Relaxed structures: amorphous SiO2/HfO2 with an oxide layer of 75% Dy and 25% Te

Each slab has the added oxide between SiO2 below and HfO2 above. Learned potentials melted, quenched and relaxed it. DFT then relaxed only its middle, for up to 12 steps.

A slab (Dy6Hf24O109Si24Te2), relaxed in r2SCAN:
165
Lattice="10.5 0 0 0 10.5 0 0 0 30" pbc="T T F"
O 3.533 9.895 5.435
O 1.272 0.677 5.524
O 3.287 2.171 5.491
O 3.229 7.18 5.785
O 9.991 2.781 5.878
Si 2.821 0.724 6.038
O 2.45 4.68 6.002
O 9.232 0.253 6.227
O 5.011 3.895 6.179
Si 0.002 1.269 6.285
O 7.404 2.807 6.335
Si 3.462 3.5 6.398
Si 3.416 8.642 6.466
Si 2.376 6.126 6.696
Si 8.826 3.444 6.806
O 8.62 5.064 6.905
O 0.836 6.633 6.858
Si 6.089 3.212 7.182
O 1.993 8.897 7.262
O 4.726 8.61 7.399
O 7.237 9.408 7.353
Si 8.752 9.887 7.527
O 3.221 0.674 7.644
O 6.768 6.92 7.599
O 9.786 8.64 7.699
O 0.48 1.343 7.845
Si 0.744 7.982 7.788
O 5.498 1.942 8.004
O 3.233 3.182 7.997
Si 7.53 5.58 8.021
Si 6.188 8.374 8.017
O 6.457 4.384 8.234
O 3.021 6.167 8.211
O 9.069 2.975 8.348
Si 3.953 1.817 8.546
O 8.807 0.345 8.846
Si 9.789 1.639 8.905
O 1.046 7.532 9.328
O 8.31 5.828 9.406
Si 2.126 6.306 9.582
O 6.111 8.657 9.609
O 1.29 5.046 10.043
O 3.917 1.593 10.11
O 10.286 1.728 10.417
O 3.168 6.878 10.735
Dy 9.825 5.424 10.813
Si 6 8.943 11.189
Si 4.709 1.177 11.457
O 4.797 10.036 11.526
O 6.17 1.741 11.757
Si 10.233 2.246 11.931
O 5.623 7.503 11.89
O 7.31 9.476 11.935
Te 4.363 6.115 11.973
O 9.537 3.641 12.058
O 10.259 6.892 12.333
O 1.214 1.985 12.518
O 3.753 1.792 12.623
O 2.437 4.315 12.843
O 9.48 1.083 12.952
Si 2.536 2.74 13.031
Dy 7.171 0.616 13.216
O 3.598 6.784 13.512
O 0.348 9.233 13.562
Si 10.432 7.632 13.686
Si 10.206 0.105 14.071
O 4.607 4.196 14.294
O 8.985 7.639 14.599
O 2.489 2.551 14.712
Dy 2.595 5.363 14.739
O 7.176 3.7 14.797
O 0.858 6.889 14.829
O 6.62 9.282 14.839
O 8.882 10.245 14.947
O 5.716 1.41 14.973
O 0.651 0.884 15.155
Si 8.088 8.84 15.273
O 3.238 10.383 15.303
O 9.805 4.221 15.391
Si 2.279 1.103 15.469
Te 5.463 3.196 15.534
Si 8.332 3.824 15.922
Dy 5.122 10.048 16.262
Dy 10.038 6.398 16.531
O 4.754 7.988 16.593
O 8.468 2.371 16.707
Dy 0.29 2.857 16.8
O 3.888 5.399 16.791
O 8.233 8.41 16.828
O 1.283 4.923 16.906
O 8.071 5.108 16.915
O 2.225 1.654 16.991
Si 4.703 6.652 17.39
O 6.023 6.316 18.31
O 0.99 7.35 18.347
O 6.614 10.472 18.29
Hf 2.52 4.905 18.505
O 3.909 10.304 18.576
O 9.149 0.004 18.685
O 1.349 3.175 18.731
O 3.833 3.3 18.717
O 6.645 3.38 18.672
O 3.652 6.909 18.724
Hf 7.875 1.706 18.839
O 9.268 3.461 18.75
O 8.887 6.86 18.767
Hf 7.964 8.842 18.773
O 1.361 10.343 18.756
Hf 2.584 1.532 19.045
Hf 7.794 5.066 18.983
Hf 2.406 8.659 19.087
O 6.35 8.513 20.006
O 1.141 5.262 20.056
Hf 5.274 10.33 20.085
Hf 5.234 3.364 20.186
Hf 10.422 6.922 20.155
O 6.404 1.538 20.303
Hf 0.044 3.433 20.292
Hf 5.141 6.762 20.257
Hf 10.473 10.43 20.259
O 6.42 5.159 20.518
O 3.912 1.548 20.636
O 1.156 1.606 20.564
O 9.092 1.68 20.617
O 3.873 5.105 20.608
O 1.137 8.594 20.606
O 3.857 8.622 20.645
O 9.091 8.703 20.581
O 9.148 5.131 20.684
O 5.008 3.374 22.316
O 10.261 3.369 22.332
O 5.009 6.876 22.312
O 10.26 6.871 22.333
O 5.007 10.377 22.315
O 10.259 10.367 22.33
O 2.483 3.374 22.514
O 7.734 3.377 22.521
O 2.48 6.874 22.509
O 7.736 6.879 22.521
O 2.48 10.371 22.511
O 7.733 10.38 22.522
Hf 3.6 1.623 22.797
Hf 8.851 1.627 22.816
Hf 3.599 5.126 22.796
Hf 8.851 5.127 22.817
Hf 3.599 8.624 22.794
Hf 8.851 8.629 22.815
Hf 1.02 3.37 23.911
Hf 6.261 3.378 23.904
Hf 1.019 6.871 23.911
Hf 6.261 6.878 23.901
Hf 1.018 10.369 23.91
Hf 6.259 10.379 23.904
O 2.17 1.62 24.329
O 4.97 1.63 24.272
O 7.411 1.63 24.339
O 10.228 1.62 24.285
O 2.166 5.125 24.329
O 4.968 5.131 24.271
O 7.408 5.128 24.334
O 10.223 5.119 24.29
O 2.167 8.618 24.329
O 4.968 8.628 24.268
O 7.408 8.63 24.335
O 10.224 8.627 24.288

A slab (Dy6Hf24O109Si24Te2), relaxed in r2SCAN:
165
Lattice="10.5 0 0 0 10.5 0 0 0 29" pbc="T T F"
O 6.418 1.572 5.106
O 6.151 4.342 5.132
O 4.098 6.416 5.108
O 1.29 6.825 5.152
O 8.534 3.008 5.279
O 9.166 7.465 5.252
O 7.341 9.453 5.413
O 0.769 2.7 5.678
Si 6.956 3.012 5.676
O 10.021 4.987 5.741
Si 5.498 5.743 5.74
O 6.619 6.899 5.684
O 4.811 10.078 5.672
Si 2.75 7.057 5.847
Si 6.309 0.128 5.866
Si 10.364 6.546 5.882
Si 7.791 7.989 5.966
O 2.642 0.963 6.136
Si 9.867 3.431 6.087
O 2.774 8.665 6.077
Si 3.431 10.082 6.5
Si 2.055 2.389 6.635
O 3.116 3.634 6.655
O 5.06 5.32 7.246
O 2.64 6.227 7.24
O 6.863 2.955 7.309
O 6.517 0.387 7.451
O 10.346 6.828 7.493
Si 3.524 4.917 7.599
O 8.091 8.083 7.574
O 9.66 3.035 7.662
O 3.594 10.123 8.107
O 1.585 2.335 8.193
Si 6.589 1.735 8.336
Si 9.029 7.041 8.413
O 8.13 5.674 8.587
Si 0.253 2.996 8.895
O 5.156 1.872 9.066
O 3.443 4.544 9.173
O 0.457 4.561 9.286
O 7.719 1.689 9.474
Si 3.443 9.647 9.64
O 6.019 4.415 9.724
O 9.55 7.814 9.701
Si 7.183 5.518 9.909
O 4.351 8.358 9.98
O 1.934 9.227 10.066
O 6.471 6.953 10.156
O 10.413 2.236 10.296
Si 4.545 4.465 10.394
Si 4.823 1.618 10.629
Te 1.414 5.575 10.634
O 8.081 9.878 10.556
O 3.769 0.392 10.664
Si 7.645 0.88 10.874
Si 5.145 7.365 11.009
Si 9.042 8.648 10.991
O 4.373 3.063 11.21
O 7.986 5.012 11.206
O 4.392 5.878 11.201
O 6.11 1.006 11.428
O 10.382 6.093 11.636
Si 1.489 9.003 11.607
O 1.938 4.191 11.696
O 10.393 9.274 11.675
Si 10.005 2.302 11.893
O 8.571 1.55 11.99
O 8.296 7.695 11.966
O 2.044 7.534 12.142
Si 9.126 5.293 12.321
O 5.367 8.096 12.42
O 9.812 3.8 12.517
O 2.082 9.933 12.761
O 0.484 1.672 12.996
O 8.666 5.866 13.734
Dy 4.098 9.798 13.657
Si 1.941 7.27 13.811
Dy 7.331 7.827 13.793
Dy 1.389 3.6 13.951
O 2.077 5.7 14.101
O 3.771 1.342 14.215
O 8.604 9.683 14.229
Dy 0.281 10.17 14.173
O 0.532 7.913 14.271
O 3.256 7.89 14.593
O 6.046 9.563 14.724
Te 7.318 0.469 15.104
O 4.231 4.41 15.325
O 10.392 4.218 15.396
Dy 9.908 6.362 15.637
Hf 4.057 2.504 15.77
O 7.89 7.391 15.868
O 1.222 0.037 16.006
O 5.857 1.473 16.04
O 2.037 2.901 16.02
Hf 3.461 6.116 16.005
O 1.517 6.511 16.514
O 5.168 6.881 16.843
O 7.493 10.23 16.838
Hf 6.591 8.229 17.112
Hf 0.534 3.541 17.214
O 10.174 1.835 17.733
O 4.298 2.203 17.782
O 9.996 5.458 17.796
O 9.949 9.021 17.789
O 5.093 9.568 17.813
Hf 0.865 10.384 17.894
O 3.335 5.606 17.988
Hf 6.051 1.001 18.14
O 7.316 2.521 18.288
O 2.101 8.657 18.497
Dy 1.394 6.593 18.619
O 6.892 5.268 18.743
O 1.75 3.63 18.822
O 7.511 7.774 18.779
Hf 5.005 5.713 19.047
O 2.4 0.604 19.064
Hf 8.829 1.982 19.35
Hf 8.676 5.682 19.343
Hf 3.756 9.403 19.322
O 7.562 0.24 19.393
Hf 3.207 2.448 19.426
Hf 8.84 9.158 19.411
O 10.111 0.323 19.849
O 9.525 3.891 19.846
O 4.649 7.535 19.843
O 4.813 0.636 19.878
O 4.616 3.939 19.909
O 9.959 7.318 19.897
O 3.461 2.197 21.514
O 8.711 2.197 21.517
O 3.461 5.699 21.514
O 8.711 5.698 21.516
O 3.462 9.197 21.513
O 8.711 9.195 21.515
O 0.739 2.194 21.716
O 5.99 2.196 21.712
O 0.739 5.694 21.714
O 5.99 5.695 21.711
O 0.74 9.195 21.713
O 5.989 9.197 21.71
Hf 4.879 0.448 21.998
Hf 10.128 0.443 22.001
Hf 4.878 3.947 21.997
Hf 10.127 3.944 22.002
Hf 4.877 7.446 21.996
Hf 10.127 7.444 22.001
Hf 2.215 2.194 23.101
Hf 7.464 2.195 23.101
Hf 2.215 5.693 23.101
Hf 7.464 5.695 23.101
Hf 2.216 9.193 23.1
Hf 7.463 9.195 23.1
O 1.07 0.443 23.526
O 3.512 0.446 23.47
O 6.319 0.447 23.523
O 8.76 0.445 23.474
O 1.069 3.944 23.529
O 3.51 3.946 23.469
O 6.319 3.947 23.525
O 8.76 3.947 23.475
O 1.071 7.444 23.526
O 3.511 7.446 23.472
O 6.319 7.447 23.523
O 8.76 7.446 23.476

A slab (Dy6Hf24O109Si24Te2), relaxed in r2SCAN:
165
Lattice="10.5 0 0 0 10.5 0 0 0 30" pbc="T T F"
O 2.559 4.74 5.491
O 4.433 6.752 5.505
O 5.259 4.156 5.561
O 10.474 4.151 5.828
Si 4.066 5.213 5.939
O 2.59 8.597 5.938
O 5.955 1.586 6.046
O 5.133 9.379 6.001
O 7.864 3.404 6.239
O 10.284 9.016 6.216
Si 4.122 8.143 6.344
Si 6.244 3.152 6.425
Si 1.242 4.993 6.443
O 0.971 6.608 6.474
O 7.634 10.082 6.502
Si 1.165 8.214 6.645
Si 6.064 0.06 6.659
Si 9.262 3.897 6.903
Si 8.955 9.348 7.141
O 3.843 5.244 7.538
O 9.126 5.378 7.545
O 8.441 7.936 7.715
O 4.256 7.725 7.942
O 5.896 3.523 7.971
O 1.379 4.453 7.994
O 9.848 2.943 8.118
O 5.434 0.229 8.159
O 1.408 8.662 8.178
O 6.817 6.023 8.319
Si 8.358 6.497 8.395
O 9.446 10.3 8.355
Si 3.867 6.323 8.732
Si 6.134 4.733 9.033
Si 0.545 3.571 9.092
Si 5.976 0.322 9.647
O 7.44 1.05 9.579
O 2.558 6.628 9.559
Si 1.6 7.921 9.611
O 4.859 5.499 9.732
Si 8.924 0.396 9.778
O 1.481 2.516 9.872
O 8.53 6.381 9.985
O 0.228 7.315 10.1
O 10.454 4.607 10.173
O 6.945 4.047 10.294
O 6.205 9.329 10.29
O 9.861 1.422 10.573
O 5.019 1.095 10.714
Si 9.937 6.043 10.71
O 2.163 8.887 10.767
O 8.716 9.689 10.857
Si 0.787 1.884 11.219
Si 7.277 9.404 11.515
O 1.608 0.619 11.812
Si 6.933 4.006 11.909
Si 1.611 9.544 12.136
Si 5.535 1.265 12.254
O 9.817 6.086 12.273
O 7.476 8.017 12.302
O 5.965 2.805 12.443
O 0.717 2.897 12.432
O 6.444 5.459 12.44
O 6.722 0.138 12.478
O 8.327 3.717 12.693
O 0.314 8.969 12.832
Si 6.568 6.918 13.07
O 2.822 9.354 13.293
O 4.388 1.022 13.389
O 5.142 7.49 13.382
Dy 9.983 7.343 13.886
Si 3.39 0.08 14.232
Si 8.725 3.767 14.263
O 7.598 6.862 14.438
Dy 0.976 2.828 14.487
O 1.557 6.671 14.501
O 9.188 2.263 14.742
O 9.993 4.702 14.671
Dy 3.602 7.552 14.747
O 2.167 0.908 14.916
O 7.394 4.226 15.14
O 2.364 4.255 15.339
O 4.115 9.709 15.414
O 5.331 5.81 15.747
Te 7.151 5.909 16.047
Te 1.183 5.744 16.158
O 10.309 7.341 16.261
Hf 9.018 1.386 16.604
O 7.054 1.274 16.747
O 3.002 6.495 16.67
O 0.465 2.24 16.85
Dy 3.949 4.291 16.841
O 10.276 10.246 16.833
Hf 1.853 0.734 17.059
O 3.577 1.859 17.136
O 6.695 8.45 17.096
Dy 5.525 10.334 17.055
O 2.109 9.287 17.691
O 8.713 3.199 17.795
Hf 0.242 8.438 17.947
O 2.503 4.279 18.504
O 5.313 3.685 18.597
Dy 3.433 7.612 18.637
O 8.846 1.075 18.747
O 5.367 6.378 18.703
O 5.444 1.211 18.824
O 8.631 6.84 18.76
O 1.369 6.876 18.774
O 1.761 1.526 18.948
Hf 7.097 2.527 18.894
Hf 10.467 2.489 19.038
Hf 6.86 7.785 18.975
O 4.92 9.156 19.052
Hf 3.597 2.454 19.282
O 10.073 9.16 19.624
O 10.473 4.261 19.865
O 7.313 4.133 20.115
O 7.231 9.351 20.194
Hf 5.356 5.106 20.312
Hf 1.786 5.406 20.251
Hf 8.887 5.597 20.33
Hf 5.48 0.037 20.441
Hf 8.954 10.483 20.44
O 3.51 6.576 20.639
O 3.678 3.972 20.663
O 3.822 1.197 20.816
O 7.103 1.386 20.751
O 10.288 1.534 20.794
O 6.993 6.578 20.818
O 0.091 6.494 20.926
O 1.837 0.148 22.48
O 5.336 0.149 22.48
O 8.839 0.148 22.48
O 1.836 5.399 22.478
O 5.337 5.399 22.479
O 8.838 5.399 22.477
O 1.837 2.674 22.672
O 5.337 2.674 22.674
O 8.835 2.674 22.672
O 1.836 7.926 22.67
O 5.337 7.925 22.673
O 8.836 7.925 22.672
Hf 0.085 1.559 22.962
Hf 3.586 1.559 22.963
Hf 7.086 1.56 22.963
Hf 0.086 6.809 22.96
Hf 3.586 6.81 22.961
Hf 7.086 6.81 22.961
Hf 1.837 4.145 24.061
Hf 5.337 4.146 24.062
Hf 8.836 4.146 24.061
Hf 1.837 9.395 24.062
Hf 5.337 9.396 24.063
Hf 8.838 9.395 24.063
O 0.087 0.19 24.437
O 3.586 0.189 24.438
O 7.086 0.188 24.437
O 0.085 5.44 24.435
O 3.586 5.439 24.435
O 7.088 5.439 24.434
O 0.086 2.998 24.485
O 3.587 2.998 24.488
O 7.086 2.997 24.49
O 0.087 8.247 24.486
O 3.586 8.247 24.487
O 7.087 8.247 24.489

A slab (Dy6Hf24O109Si24Te2), relaxed in r2SCAN:
165
Lattice="10.5 0 0 0 10.5 0 0 0 29" pbc="T T F"
O 8.712 0.802 5.075
O 3.571 0.845 5.242
O 0.924 1.578 5.19
O 3.072 6.178 5.231
O 9.361 3.34 5.317
O 2.744 3.464 5.331
O 8.337 8.736 5.517
O 6.132 10.405 5.473
O 0.664 5.128 5.638
Si 9.87 1.815 5.655
O 8.807 6.131 5.727
O 4.128 8.732 5.701
Si 2.43 1.911 5.759
Si 7.721 10.218 5.819
Si 2.249 4.91 5.879
Si 4.583 10.281 6
Si 9.651 4.77 6.061
Si 3.612 7.319 6.287
Si 8.448 7.494 6.557
O 4.711 6.505 7.165
O 9.931 1.533 7.258
O 7.008 7.413 7.251
O 2.352 7.602 7.297
O 2.51 1.845 7.386
O 7.852 10.403 7.431
O 2.392 4.998 7.504
O 4.439 0.126 7.603
O 9.295 4.494 7.634
O 9.434 7.773 7.835
O 7.606 2.42 7.927
O 6.715 4.896 8.015
Si 6.062 6.389 8.026
Si 8.604 1.15 8.112
Si 2.115 6.365 8.336
Si 3.667 1.329 8.405
Si 7.96 3.932 8.386
O 4.771 2.489 8.781
O 0.653 6.318 8.924
Si 9.872 7.203 9.246
O 5.957 6.871 9.51
O 8.885 0.992 9.691
O 2.973 6.738 9.715
O 3.054 0.733 9.796
O 10.025 8.648 9.913
O 2.836 3.749 10.024
O 8.298 3.892 9.989
Si 4.434 3.339 10.165
O 9.11 6.244 10.306
O 0.375 4.167 10.677
O 5.209 4.58 10.755
O 4.512 8.556 10.823
Si 9.374 4.711 10.877
Si 5.944 7.648 10.859
Si 3.033 7.764 10.967
O 7.226 8.602 11.043
O 1.694 8.653 11.187
Si 9.175 1.022 11.286
Si 1.799 3.664 11.283
Si 0.157 9.098 11.285
Si 3.201 1.184 11.383
O 4.455 2.241 11.402
O 0.081 0.178 11.456
O 1.87 2.09 11.774
O 8.055 0.165 12.121
O 9.367 2.384 12.07
O 5.828 6.838 12.221
O 9.582 8.501 12.448
Si 7.987 9.076 12.42
O 3.531 0.059 12.452
O 2.257 4.566 12.532
O 9.183 4.919 12.537
O 3.217 7.197 12.47
Dy 4.334 5.287 12.636
Dy 4.712 8.912 13.207
O 7.068 8.655 13.688
Te 10.109 5.981 13.843
Dy 9.715 2.505 14.164
Te 0.778 10.082 14.412
O 9.571 0.29 14.525
O 4.727 6.584 14.53
O 7.781 3.006 14.691
O 8.53 6.446 14.678
O 3.412 9.564 14.891
O 0.053 4.586 15.021
Hf 6.632 6.95 15.173
O 1.334 1.226 15.298
O 0.827 8.661 15.689
Si 6.675 3.232 15.778
O 6.124 4.797 15.785
Dy 3.483 0.921 15.894
O 5.561 2.01 15.858
Dy 3.407 7.643 15.853
O 5.621 8.505 15.917
O 7.096 6.857 17.296
O 2.102 2.968 17.39
O 7.232 3.188 17.371
O 1.99 6.889 17.36
O 9.926 3.074 17.532
Dy 0.657 4.965 17.518
O 2.052 10.367 17.49
O 4.568 6.784 17.64
O 9.906 6.898 17.58
O 4.591 10.449 17.597
O 7.118 10.346 17.688
O 9.971 10.301 17.685
Hf 0.639 8.549 17.826
Hf 0.732 1.494 17.934
O 4.761 3.359 17.885
Hf 5.858 5.108 17.941
Hf 5.984 8.651 17.917
Hf 5.965 1.544 18.038
Hf 3.218 3.268 19.144
Hf 8.647 3.294 19.094
Hf 8.607 6.78 19.08
Hf 8.572 10.296 19.149
O 2.146 5 19.174
O 7.406 5.041 19.189
Hf 3.191 6.74 19.163
Hf 3.259 10.281 19.192
O 2.114 8.533 19.303
O 7.455 8.473 19.315
O 7.441 1.632 19.416
O 2.099 1.508 19.471
O 9.901 5.009 19.507
O 4.674 8.613 19.543
O 4.661 1.487 19.624
O 9.947 1.554 19.603
O 4.658 5.165 19.629
O 9.936 8.546 19.585
O 3.517 3.293 21.256
O 8.772 3.311 21.256
O 3.523 6.782 21.262
O 8.775 6.81 21.254
O 3.517 10.305 21.265
O 8.769 10.3 21.264
O 6.046 3.302 21.444
O 6.048 6.798 21.445
O 0.794 3.304 21.457
O 0.802 6.805 21.454
O 0.795 10.301 21.47
O 6.041 10.303 21.459
Hf 4.925 1.553 21.746
Hf 10.183 1.554 21.748
Hf 4.926 5.048 21.74
Hf 10.182 5.056 21.741
Hf 4.934 8.547 21.743
Hf 10.182 8.551 21.753
Hf 2.266 3.3 22.845
Hf 7.511 3.306 22.836
Hf 2.265 6.796 22.847
Hf 7.516 6.801 22.836
Hf 7.513 10.303 22.844
Hf 2.267 10.3 22.853
O 3.556 1.553 23.222
O 8.802 1.56 23.21
O 3.556 5.039 23.216
O 8.803 5.061 23.207
O 3.558 8.543 23.21
O 8.806 8.553 23.219
O 1.115 1.554 23.278
O 6.363 1.559 23.269
O 1.113 5.054 23.274
O 6.361 5.053 23.265
O 1.117 8.546 23.284
O 6.367 8.549 23.268

A slab (Dy6Hf24O109Si24Te2), relaxed in r2SCAN:
165
Lattice="10.5 0 0 0 10.5 0 0 0 29" pbc="T T F"
O 4.519 5.859 5.043
O 4.384 8.617 5.145
O 6.736 7.377 5.182
O 4.951 3.143 5.378
O 8.844 5.83 5.52
O 5.227 0.574 5.58
Si 5.155 7.275 5.566
O 8.979 3.137 5.719
O 2.621 10.382 5.832
O 0.638 4.596 5.977
Si 4.517 4.554 6.034
Si 8.043 7.101 6.117
Si 4.161 9.939 6.051
O 8.569 0.456 6.225
Si 9.541 4.578 6.236
O 9.036 8.365 6.179
O 1.422 2.11 6.287
Si 5.426 1.963 6.395
Si 8.461 1.982 6.741
O 3.075 4.313 6.727
Si 1.624 3.633 6.841
Si 1.598 0.597 6.867
O 6.899 2.22 6.96
Si 9.264 9.726 7.015
O 5.689 4.797 7.141
O 0.322 10.137 7.06
O 5.017 7.252 7.192
O 7.51 6.721 7.614
O 4.508 1.939 7.748
O 4.37 9.854 7.691
O 9.303 4.631 7.869
Si 6.006 6.187 7.913
O 9.339 2.092 8.122
O 2.257 0.732 8.346
O 1.1 3.578 8.394
Si 3.866 0.668 8.532
O 8.564 9.489 8.483
Si 10.008 3.449 8.754
O 5.841 6.076 9.508
O 5.674 3.442 9.671
O 6.95 0.701 9.774
Si 8.168 10.134 9.901
O 4.161 0.566 10.11
O 9.524 0.392 10.389
O 9.916 3.64 10.356
Si 5.636 4.867 10.562
Te 7.073 2.529 10.67
O 3.233 2.863 10.963
O 7.831 9.048 11.103
Si 4.141 1.592 11.333
O 4.244 5.197 11.325
O 1.607 4.839 11.419
O 6.827 4.461 11.59
Si 0.055 4.428 11.654
Si 3.052 4.226 11.835
O 9.694 5.816 11.847
Si 9.84 0.713 11.936
O 5.656 1.936 11.872
O 0.942 0.962 11.984
O 8.729 1.76 12.454
O 3.456 1.035 12.704
Si 8.212 9.071 12.692
O 9.664 9.835 12.846
O 10.415 3.695 13.071
Si 1.948 0.711 13.218
Si 9.174 6.144 13.326
O 8.415 7.593 13.34
O 3.17 3.91 13.426
O 7.12 9.829 13.597
O 1.985 9.713 13.899
O 8.158 5.198 14.153
Dy 8.431 2.961 14.314
O 1.399 1.589 14.451
O 10.448 6.24 14.463
O 6.567 1.724 14.685
Dy 4.45 2.315 14.753
Si 7.232 0.265 14.947
Dy 1.282 3.823 14.853
O 3.737 7.934 14.863
Si 3.245 9.438 15.036
O 4.199 0.205 15.067
O 8.783 0.748 15.183
Dy 0.216 10.436 15.575
O 5.779 4.072 15.809
Dy 4.503 6.117 15.792
O 9.839 3.495 15.946
O 2.239 5.595 15.96
Dy 8.302 6.582 16.035
Te 0.965 7.069 15.982
O 2.916 3.073 16.133
O 6.305 7.205 16.207
O 9.723 8.482 16.217
O 6.653 9.922 16.175
O 2.345 9.546 16.44
O 10.491 5.968 17.253
O 7.907 5.046 17.594
O 0.138 0.282 17.686
Hf 6.181 3.794 17.718
Hf 6.235 8.71 17.655
O 4.431 4.999 17.788
O 4.294 7.553 17.779
O 7.873 2.499 17.931
Hf 9.546 3.716 17.922
O 4.62 2.406 17.992
Hf 2.883 3.596 18.033
O 8.035 7.622 18.025
O 0.936 2.932 18.119
O 1.012 8.075 18.232
Hf 2.897 8.983 18.323
Hf 9.551 9.08 18.418
O 4.783 9.968 18.517
O 7.655 9.996 18.591
O 2.438 5.258 19.234
O 2.483 0.061 19.444
Hf 0.804 1.243 19.396
Hf 4.433 6.294 19.424
Hf 0.793 6.393 19.418
Hf 4.369 1.141 19.521
Hf 8.023 1.187 19.527
O 6.19 5.013 19.515
O 9.676 5.131 19.504
Hf 7.859 6.214 19.472
O 6.118 7.584 19.816
O 2.773 2.484 19.881
O 9.622 2.486 19.874
O 9.766 10.444 19.936
O 6.195 1.998 20.005
O 2.819 7.679 19.962
O 9.628 7.67 19.963
O 0.932 1.228 21.603
O 4.425 1.226 21.605
O 7.919 1.226 21.605
O 0.929 6.484 21.579
O 4.422 6.48 21.583
O 7.921 6.481 21.579
O 0.929 3.755 21.788
O 4.424 3.752 21.799
O 7.925 3.752 21.794
O 0.931 9.011 21.777
O 4.434 9.009 21.78
O 7.929 9.01 21.778
Hf 2.676 2.637 22.091
Hf 6.174 2.638 22.092
Hf 9.677 2.64 22.086
Hf 2.681 7.892 22.058
Hf 6.179 7.891 22.061
Hf 9.68 7.895 22.057
Hf 0.928 5.233 23.168
Hf 4.425 5.233 23.175
Hf 7.926 5.232 23.17
Hf 0.932 10.47 23.181
Hf 4.431 10.47 23.184
Hf 7.929 10.47 23.183
O 2.674 6.524 23.536
O 6.174 6.525 23.537
O 9.676 6.524 23.529
O 2.678 1.264 23.565
O 6.174 1.267 23.566
O 9.678 1.266 23.556
O 2.673 4.082 23.611
O 6.177 4.085 23.609
O 9.679 4.085 23.604
O 2.682 9.321 23.595
O 6.183 9.322 23.6
O 9.681 9.322 23.595
